Relaxed structures: Fddd TiGe2(111) on Pm-3m ScRh3(100)

4 cells of TiGe2(111) on 6 of ScRh3(100), with [2-1-1] along [010]; the film is strained by −1.6% and −4.9% in the plane and +2.4% along its normal. The learned potential PET-MAD placed the film on the substrate, for up to three pairs of terminations. DFT then relaxed up to 6 Å on each side of the interface, with the rest of the substrate held and the rest of the film rigid, and the same atoms of each slab alone.

The interface (48 Ge, 54 Rh, 18 Sc and 24 Ti atoms), relaxed in r2SCAN+rVV10:
144
Lattice="7.7817 0 0 0 11.6726 0 0 0 35.84" pbc="T T F"
Sc 0.003 0 6.796
Sc 3.894 0 6.796
Rh 1.947 1.946 6.822
Rh 5.838 1.946 6.822
Sc 0.003 3.891 6.796
Sc 3.894 3.891 6.796
Rh 1.947 5.836 6.822
Rh 5.838 5.836 6.822
Sc 0.003 7.782 6.796
Sc 3.894 7.782 6.796
Rh 1.947 9.727 6.822
Rh 5.838 9.727 6.822
Rh 1.946 0 8.705
Rh 5.837 0 8.705
Rh 0 1.946 8.706
Rh 3.891 1.946 8.706
Rh 1.946 3.89 8.705
Rh 5.837 3.89 8.705
Rh 0 5.837 8.706
Rh 3.891 5.837 8.706
Rh 1.946 7.781 8.705
Rh 5.837 7.781 8.705
Rh 0 9.728 8.706
Rh 3.891 9.728 8.706
Rh 1.944 1.947 10.633
Rh 5.835 1.947 10.633
Rh 1.944 5.838 10.633
Rh 5.835 5.838 10.633
Rh 1.944 9.729 10.633
Rh 5.835 9.729 10.633
Sc 3.889 0.003 10.65
Sc 7.78 0.003 10.65
Sc 3.889 3.894 10.65
Sc 7.78 3.894 10.65
Sc 3.889 7.784 10.65
Sc 7.78 7.784 10.65
Rh 5.835 0.034 12.612
Rh 0.001 1.932 12.599
Rh 3.873 1.933 12.602
Rh 1.954 3.937 12.552
Rh 5.836 3.852 12.583
Rh 3.949 5.819 12.582
Rh 7.755 5.826 12.566
Rh 1.969 7.76 12.552
Rh 5.825 7.81 12.55
Rh 0.036 9.768 12.578
Rh 3.859 9.751 12.588
Rh 1.948 11.67 12.601
Rh 1.924 2.014 14.422
Rh 1.989 5.805 14.404
Sc 7.767 7.792 14.383
Rh 5.845 9.821 14.391
Rh 5.832 1.863 14.545
Sc 7.719 3.883 14.541
Rh 5.844 5.852 14.502
Sc 3.948 7.792 14.47
Rh 1.951 9.678 14.507
Sc 3.99 3.824 14.558
Sc 0.117 11.654 14.644
Sc 3.784 11.654 14.626
Rh 0.29 5.968 16.336
Rh 3.657 5.858 16.416
Rh 1.993 7.998 16.53
Rh 7.412 9.341 16.538
Rh 5.821 11.653 16.502
Rh 1.995 3.795 16.556
Rh 4.544 9.415 16.596
Ge 2.081 1.334 16.717
Rh 7.399 2.141 16.723
Rh 5.833 4.444 16.783
Rh 4.415 2.116 16.895
Rh 5.933 7.157 16.924
Rh 2.224 10.6 17.089
Ge 7.772 11.32 17.783
Ge 0.1 4.296 17.974
Ge 3.824 7.585 18.041
Ge 3.844 4.207 18.181
Ge 0.337 7.713 18.328
Ge 4.445 10.963 18.487
Ge 0.507 1.922 19.058
Ti 5.879 2.82 19.107
Ti 1.999 5.849 19.062
Ti 5.901 8.832 19.078
Ti 2.067 11.656 19.361
Ti 6.701 5.923 19.854
Ti 2.823 8.869 20.034
Ti 6.699 0.071 20.155
Ti 2.765 2.945 20.169
Ge 4.34 1.024 20.343
Ge 0.421 9.678 20.254
Ge 4.34 6.745 20.412
Ge 0.491 4.023 20.545
Ge 5.117 4.08 21.218
Ge 1.219 6.996 21.231
Ge 5.099 9.858 21.299
Ge 1.191 1.019 21.543
Ge 6.627 7.798 21.718
Ge 6.611 2.026 21.803
Ge 2.779 4.949 21.769
Ge 2.773 10.709 21.821
Ge 3.571 2.029 22.71
Ge 3.562 7.85 22.674
Ge 7.444 10.726 22.668
Ge 7.411 4.943 22.771
Ti 5.12 0.069 23.099
Ti 1.232 3.021 23.119
Ti 5.104 5.9 23.129
Ti 1.216 8.794 23.111
Ti 2.015 0.125 24.045
Ti 5.905 3.043 24.045
Ti 2.015 5.962 24.045
Ti 5.905 8.88 24.045
Ge 7.464 1.076 24.388
Ge 3.573 3.994 24.388
Ge 7.464 6.912 24.388
Ge 3.573 9.83 24.388
Ge 4.384 1.147 25.373
Ge 0.493 4.065 25.373
Ge 4.384 6.983 25.373
Ge 0.493 9.901 25.373
Ge 2.005 2.015 25.799
Ge 5.895 4.933 25.799
Ge 2.005 7.851 25.799
Ge 5.895 10.769 25.799
Ge 6.682 2.127 26.603
Ge 2.791 5.045 26.603
Ge 6.682 7.963 26.603
Ge 2.791 10.881 26.603
Ti 0.444 0.134 27.128
Ti 4.335 3.052 27.128
Ti 0.444 5.97 27.128
Ti 4.335 8.888 27.128
Ti 5.046 0.211 27.942
Ti 1.155 3.129 27.942
Ti 5.046 6.047 27.942
Ti 1.155 8.965 27.942
Ge 2.771 1.305 28.477
Ge 6.662 4.223 28.477
Ge 2.771 7.141 28.477
Ge 6.662 10.06 28.477
Ge 6.81 1.746 29.091
Ge 2.919 4.665 29.091
Ge 6.81 7.583 29.091
Ge 2.919 10.501 29.091

The strained slab of Fddd TiGe2(111) alone (48 Ge and 24 Ti atoms), relaxed in r2SCAN+rVV10:
72
Lattice="7.7817 0 0 0 11.6726 0 0 0 25.6" pbc="T T F"
Ge 4.311 1.386 7.244
Ge 0.42 4.304 7.244
Ge 4.311 7.222 7.244
Ge 0.42 10.14 7.244
Ge 0.549 1.824 7.858
Ge 4.44 4.742 7.858
Ge 0.549 7.66 7.858
Ge 4.44 10.578 7.858
Ti 2.159 0.012 8.416
Ti 6.05 2.93 8.416
Ti 2.159 5.848 8.416
Ti 6.05 8.767 8.416
Ti 6.745 0.081 9.256
Ti 2.854 2.999 9.256
Ti 6.745 5.917 9.256
Ti 2.854 8.835 9.256
Ge 4.415 1.005 9.723
Ge 0.525 3.924 9.723
Ge 4.416 6.842 9.723
Ge 0.525 9.76 9.723
Ge 1.268 1.114 10.554
Ge 5.159 4.032 10.554
Ge 1.268 6.95 10.554
Ge 5.159 9.868 10.554
Ge 6.71 2.009 10.996
Ge 2.819 4.927 10.996
Ge 6.71 7.845 10.996
Ge 2.819 10.763 10.996
Ge 3.609 2.057 11.966
Ge 7.5 4.975 11.966
Ge 3.609 7.893 11.966
Ge 7.5 10.811 11.966
Ti 5.17 0.089 12.325
Ti 1.28 3.007 12.325
Ti 5.17 5.925 12.325
Ti 1.28 8.843 12.325
Ti 2.089 0.148 13.273
Ti 5.98 3.067 13.273
Ti 2.089 5.985 13.273
Ti 5.98 8.903 13.273
Ge 7.538 1.099 13.617
Ge 3.647 4.017 13.617
Ge 7.538 6.935 13.617
Ge 3.647 9.854 13.617
Ge 4.459 1.17 14.602
Ge 0.568 4.088 14.602
Ge 4.459 7.006 14.602
Ge 0.568 9.925 14.602
Ge 2.079 2.038 15.028
Ge 5.97 4.956 15.028
Ge 2.079 7.875 15.028
Ge 5.97 10.793 15.028
Ge 6.757 2.15 15.832
Ge 2.866 5.068 15.832
Ge 6.757 7.986 15.832
Ge 2.866 10.905 15.832
Ti 0.519 0.157 16.357
Ti 4.409 3.075 16.357
Ti 0.519 5.993 16.357
Ti 4.409 8.911 16.357
Ti 5.121 0.234 17.171
Ti 1.23 3.152 17.171
Ti 5.121 6.071 17.171
Ti 1.23 8.989 17.171
Ge 2.846 1.329 17.706
Ge 6.737 4.247 17.706
Ge 2.846 7.165 17.706
Ge 6.737 10.083 17.706
Ge 6.885 1.77 18.32
Ge 2.994 4.688 18.32
Ge 6.885 7.606 18.32
Ge 2.994 10.524 18.32

The interface (48 Ge, 54 Rh, 18 Sc and 24 Ti atoms), relaxed in r2SCAN+rVV10:
144
Lattice="7.7817 0 0 0 11.6726 0 0 0 35.84" pbc="T T F"
Rh 0.002 1.945 6.642
Rh 3.893 1.945 6.642
Rh 1.948 3.884 6.643
Rh 5.839 3.884 6.643
Rh 0.002 5.836 6.642
Rh 3.893 5.836 6.642
Rh 1.948 7.775 6.643
Rh 5.839 7.775 6.643
Rh 0.002 9.727 6.642
Rh 3.893 9.727 6.642
Rh 1.948 11.666 6.643
Rh 5.839 11.666 6.643
Sc 0.002 0.002 8.494
Sc 3.893 0.002 8.494
Rh 1.946 1.944 8.469
Rh 5.837 1.944 8.469
Sc 0.002 3.893 8.494
Sc 3.893 3.893 8.494
Rh 1.946 5.835 8.469
Rh 5.837 5.835 8.469
Sc 0.002 7.784 8.494
Sc 3.893 7.784 8.494
Rh 1.946 9.726 8.469
Rh 5.837 9.726 8.469
Rh 0.002 1.944 10.416
Rh 3.892 1.944 10.416
Rh 1.946 3.887 10.416
Rh 5.837 3.887 10.416
Rh 0.002 5.835 10.416
Rh 3.892 5.835 10.416
Rh 1.946 7.778 10.416
Rh 5.837 7.778 10.416
Rh 0.002 9.726 10.416
Rh 3.892 9.726 10.416
Rh 1.946 11.668 10.416
Rh 5.837 11.668 10.416
Rh 1.953 1.935 12.32
Rh 5.829 1.951 12.321
Sc 7.771 3.905 12.344
Rh 5.837 5.858 12.347
Rh 1.959 9.719 12.341
Sc 3.886 11.646 12.346
Sc 0.005 11.661 12.339
Sc 3.897 3.917 12.354
Rh 1.946 5.859 12.366
Sc 0.018 7.786 12.366
Sc 3.881 7.79 12.38
Rh 5.84 9.707 12.367
Rh 5.814 0.062 14.248
Rh 1.935 3.884 14.229
Rh 1.952 0.02 14.28
Rh 3.893 1.937 14.266
Rh 7.773 1.939 14.266
Rh 5.826 3.881 14.271
Rh 7.767 5.852 14.313
Rh 5.859 7.729 14.338
Rh 0.071 9.731 14.285
Rh 3.898 5.88 14.363
Rh 1.929 7.8 14.427
Rh 3.831 9.714 14.362
Rh 5.889 9.749 15.945
Sc 7.662 0.123 16.149
Sc 0.017 3.768 16.112
Sc 3.833 3.923 16.105
Rh 2.008 1.962 16.209
Rh 1.859 5.713 16.199
Sc 3.991 11.648 16.234
Rh 5.91 5.756 16.277
Sc 3.893 7.777 16.321
Rh 5.728 1.985 16.351
Sc 0.014 7.818 16.388
Rh 1.859 9.938 16.36
Ge 1.909 0.38 18.018
Ge 5.789 3.847 17.988
Ge 1.976 3.642 18.212
Ge 5.576 9.399 18.174
Ge 2.039 6.678 18.275
Ge 6.012 0.733 18.497
Ge 5.955 6.71 18.547
Ge 2.166 9.364 18.671
Ti 3.807 1.993 19.033
Ti 7.777 5.025 19.184
Ti 7.728 10.614 19.257
Ti 3.909 7.78 19.563
Ti 0.734 1.928 20.026
Ti 4.655 4.906 20.156
Ti 4.604 10.688 20.242
Ti 0.716 7.772 20.293
Ge 6.18 2.837 20.391
Ge 2.285 11.623 20.523
Ge 2.287 5.716 20.607
Ge 6.202 8.715 20.622
Ge 3.028 3.01 21.296
Ge 6.92 0.112 21.391
Ge 6.924 5.891 21.447
Ge 3.007 8.84 21.592
Ge 0.665 3.837 21.836
Ge 4.569 0.998 21.87
Ge 4.595 6.782 21.94
Ge 0.674 9.757 21.905
Ge 1.479 1.001 22.813
Ge 5.379 3.891 22.773
Ge 1.499 6.801 22.835
Ge 5.388 9.754 22.848
Ti 6.939 1.953 23.226
Ti 3.054 4.84 23.23
Ti 6.964 7.796 23.251
Ti 3.066 10.75 23.262
Ti 3.843 2.019 24.157
Ti 7.734 4.937 24.157
Ti 3.843 7.856 24.157
Ti 7.734 10.774 24.157
Ge 5.401 0.052 24.501
Ge 1.51 2.97 24.501
Ge 5.401 5.888 24.501
Ge 1.51 8.806 24.501
Ge 2.322 0.123 25.486
Ge 6.213 3.041 25.486
Ge 2.322 5.959 25.486
Ge 6.213 8.877 25.486
Ge 7.724 0.991 25.912
Ge 3.833 3.909 25.912
Ge 7.724 6.827 25.912
Ge 3.833 9.745 25.912
Ge 4.62 1.103 26.716
Ge 0.729 4.021 26.716
Ge 4.62 6.939 26.716
Ge 0.729 9.857 26.716
Ti 2.272 2.028 27.241
Ti 6.163 4.946 27.241
Ti 2.272 7.864 27.241
Ti 6.163 10.782 27.241
Ti 6.874 2.105 28.055
Ti 2.983 5.023 28.055
Ti 6.874 7.941 28.055
Ti 2.983 10.86 28.055
Ge 0.709 0.281 28.59
Ge 4.599 3.199 28.59
Ge 0.709 6.117 28.59
Ge 4.599 9.036 28.59
Ge 4.747 0.722 29.204
Ge 0.857 3.64 29.204
Ge 4.747 6.559 29.204
Ge 0.857 9.477 29.204
